Relaxed surfaces of PbB2O4 (R3c)

Miller indices refer to the conventional cell with roughly a = 12.3 Å, c = 12.4 Å. A slab's termination, or an adsorbate's site, needn't be the most stable one. Unless it was free, the lattice is the bulk crystal's, which may come from another functional.

A (10-14) slab (48 B, 96 O and 24 Pb atoms), relaxed in r2SCAN with the first 80 atoms held:
168
Lattice="12.264 0 0 0 14.7402 0 0 0 25.2125" pbc="T T F"
O 10.089 2.789 10.328
O 4.387 6.004 10.333
O 2.175 10.159 10.328
O 7.877 13.374 10.333
O 0.197 3.081 10.459
O 2.54 3.397 10.503
O 6.631 6.828 10.54
O 12.067 10.451 10.459
O 9.724 10.767 10.503
O 5.633 14.199 10.54
B 11.153 3.544 10.578
B 5.243 6.982 10.59
B 1.111 10.914 10.578
B 7.021 14.352 10.59
B 1.32 3.891 10.679
B 10.944 11.261 10.679
O 3.417 0.248 10.799
B 4.721 0.481 10.841
O 8.847 7.618 10.799
B 7.543 7.851 10.841
O 7.488 0.885 10.952
O 10.987 4.877 10.978
O 4.776 8.255 10.952
O 1.277 12.247 10.978
Pb 10.19 0.497 11.078
O 1.08 5.206 11.073
Pb 2.074 7.867 11.078
O 11.184 12.576 11.073
O 5.275 1.715 11.192
B 12.055 5.74 11.213
O 6.989 9.085 11.192
B 0.209 13.11 11.213
B 6.654 1.96 11.268
B 5.61 9.33 11.268
O 11.899 7.015 11.548
O 0.365 14.385 11.548
O 7.102 3.151 11.638
O 5.162 10.521 11.638
Pb 4.216 4.061 12.108
Pb 8.048 11.431 12.108
Pb 2.142 0.143 13.105
Pb 10.122 7.513 13.105
O 10.519 1.467 13.28
O 8.307 5.623 13.275
O 1.745 8.837 13.28
O 3.957 12.993 13.275
O 5.935 5.914 13.406
O 6.329 13.284 13.406
O 0.499 2.292 13.487
B 11.375 2.446 13.537
O 3.592 6.23 13.45
B 7.243 6.377 13.526
O 11.765 9.662 13.487
B 0.889 9.816 13.537
O 8.672 13.6 13.45
B 5.021 13.747 13.526
B 4.812 6.725 13.626
B 7.452 14.095 13.626
O 2.715 3.082 13.747
O 9.549 10.452 13.747
B 1.411 3.315 13.788
B 10.853 10.685 13.788
O 4.855 0.341 13.925
O 10.908 3.719 13.899
O 7.409 7.711 13.925
O 1.356 11.089 13.899
O 7.212 0.669 14.02
Pb 8.206 3.331 14.026
O 5.052 8.039 14.02
Pb 4.058 10.701 14.026
O 0.857 4.549 14.139
O 11.407 11.919 14.139
B 5.923 1.204 14.16
B 11.742 4.794 14.215
B 6.341 8.574 14.16
B 0.522 12.164 14.215
O 5.767 2.479 14.496
O 6.497 9.849 14.496
O 11.294 5.985 14.585
O 0.97 13.355 14.585
O 12.039 4.124 7.514
O 0.225 11.494 7.514
O 6.225 0.372 7.641
O 2.105 3.503 7.584
O 6.039 7.742 7.641
O 10.159 10.873 7.584
Pb 10.157 2.124 7.677
B 1.14 4.388 7.667
Pb 2.107 9.494 7.677
B 11.124 11.758 7.667
O 8.593 0.28 7.779
B 7.45 0.961 7.802
B 5.024 1.088 7.796
O 3.671 7.65 7.779
B 4.814 8.331 7.802
B 7.24 8.458 7.796
O 3.868 0.481 7.89
O 5.16 2.488 7.936
B 11.029 5.031 7.884
O 8.396 7.851 7.89
O 7.104 9.858 7.936
B 1.235 12.401 7.884
O 7.533 2.345 8.042
O 9.79 4.582 8.018
O 1.454 5.729 8.011
O 4.731 9.715 8.042
O 2.474 11.952 8.018
O 10.81 13.099 8.011
Pb 4.081 5.23 8.112
Pb 8.183 12.6 8.112
B 6.37 3.121 8.165
O 11.427 6.337 8.174
B 5.894 10.491 8.165
O 0.837 13.707 8.174
B 0.505 6.692 8.326
B 11.759 14.062 8.326
O 6.427 4.393 8.538
O 5.837 11.763 8.538
O 11.441 0.526 8.81
O 0.823 7.897 8.81
Pb 2.089 1.391 8.923
Pb 10.175 8.761 8.923
Pb 8.304 4.92 9.865
Pb 3.96 12.29 9.865
Pb 1.993 6.692 15.131
Pb 10.271 14.062 15.131
Pb 3.877 2.748 15.921
Pb 8.387 10.118 15.921
O 1.9 0.991 16.282
O 3.378 5.15 16.322
O 10.364 8.361 16.282
O 8.886 12.52 16.322
O 11.816 1.306 16.483
O 9.486 1.644 16.532
O 0.448 8.676 16.483
O 2.778 9.014 16.532
B 0.86 1.776 16.555
O 7.89 4.252 16.594
B 11.404 9.146 16.555
O 4.374 11.622 16.594
B 10.72 2.121 16.74
Pb 10.28 6.095 16.695
B 1.544 9.491 16.74
Pb 1.984 13.465 16.695
B 6.894 5.128 16.795
B 4.522 5.583 16.82
O 7.121 6.501 16.846
B 5.37 12.498 16.795
B 7.742 12.953 16.82
O 5.143 13.871 16.846
O 1.061 3.112 16.889
O 11.203 10.482 16.889
O 5.59 4.676 16.955
O 6.674 12.046 16.955
B 6.18 0.041 17.084
B 0.009 3.996 17.12
B 6.084 7.411 17.084
B 12.255 11.366 17.12
O 5.986 1.351 17.219
O 10.974 3.411 17.188
O 0.126 5.311 17.179
O 4.785 6.903 17.153
O 6.278 8.721 17.219
O 1.29 10.781 17.188
O 12.138 12.681 17.179
O 7.479 14.273 17.153
Pb 7.89 2.378 17.913
Pb 4.374 9.748 17.913
